Relaxed point defects in KBa4Hf5N10 (P4/n)

Each is one defect in a periodic cell, named by the atoms that it adds and removes. Nearby atoms may have rearranged, and its site needn't be the most stable one. Unless it was free, the lattice is the bulk crystal's, which may come from another functional.

One N vacancy (Ba16Hf20K4N39, net moment 1 μB), relaxed in r2SCAN:
79
Lattice="0 -9.1912 8.4796 -9.1912 0 8.4796 -18.3825 -18.3825 16.9592" pbc="T T T"
N -3.223 -4.155 4.182
N -4.153 -1.385 4.162
N -4.008 -5.924 6.965
K -6.893 -6.893 7.22
Ba -5.004 -3.253 7.208
Ba -5.952 -9.596 9.719
Ba -9.596 -7.834 9.719
Ba -7.834 -4.191 9.719
N -8.598 -10.549 10.005
N -3.238 -8.598 10.005
N -10.549 -5.189 10.005
N -6.893 -6.893 10.12
Hf -5.075 -12.424 11.971
Hf -8.718 -10.553 11.984
Hf -12.424 -8.712 11.971
Hf -10.553 -5.069 11.984
Hf -6.893 -6.893 12.087
N -12.402 -13.345 12.642
N -10.576 -9.633 12.642
N -9.632 -12.414 12.661
N -6.892 -11.497 12.721
N -13.346 -10.564 12.661
N -11.497 -6.895 12.721
N -7.815 -8.745 12.79
N -8.745 -5.972 12.79
Hf -11.489 -11.489 13.352
Hf -7.821 -13.293 13.475
Hf -5.968 -9.671 13.469
Hf -9.671 -7.819 13.469
Hf -13.293 -5.965 13.475
N -11.489 -11.489 15.318
N -13.204 -15.116 15.448
N -7.862 -13.199 15.445
N -15.116 -9.779 15.445
N -9.774 -7.862 15.448
K -16.085 -16.085 15.58
Ba -10.534 -14.195 15.688
Ba -14.217 -12.429 15.724
Ba -8.762 -10.549 15.724
Ba -12.444 -8.783 15.688
Ba -15.086 -19.024 18.192
Ba -19.024 -17.083 18.192
Ba -13.145 -15.086 18.192
Ba -17.083 -13.145 18.192
K -11.489 -11.489 18.271
N -17.779 -19.666 18.483
N -12.503 -17.779 18.483
N -19.666 -14.39 18.483
N -14.39 -12.503 18.483
Hf -14.26 -21.617 20.463
Hf -17.903 -19.745 20.451
Hf -21.617 -17.909 20.463
Hf -19.745 -14.267 20.451
Hf -16.085 -16.085 20.7
N -18.825 -21.593 21.121
N -19.755 -18.823 21.141
N -16.086 -20.673 21.201
N -20.673 -16.083 21.201
N -16.994 -17.906 21.269
N -14.263 -16.994 21.269
N -17.906 -15.176 21.269
N -15.176 -14.263 21.269
Hf -20.68 -20.68 21.831
Hf -17.01 -22.498 21.949
Hf -22.498 -15.159 21.949
Hf -15.157 -18.877 21.955
Hf -18.877 -17.013 21.955
N -20.68 -20.68 23.798
N -17.053 -22.395 23.927
N -24.307 -18.966 23.927
N -18.971 -17.054 23.924
Ba -19.741 -23.408 24.204
Ba -17.974 -19.725 24.167
Ba -21.62 -17.953 24.204
Ba -22.574 -24.335 26.678
K -20.68 -20.68 26.75
N -23.571 -21.62 26.964
N -23.424 -26.198 29.75
N -24.354 -23.424 29.75
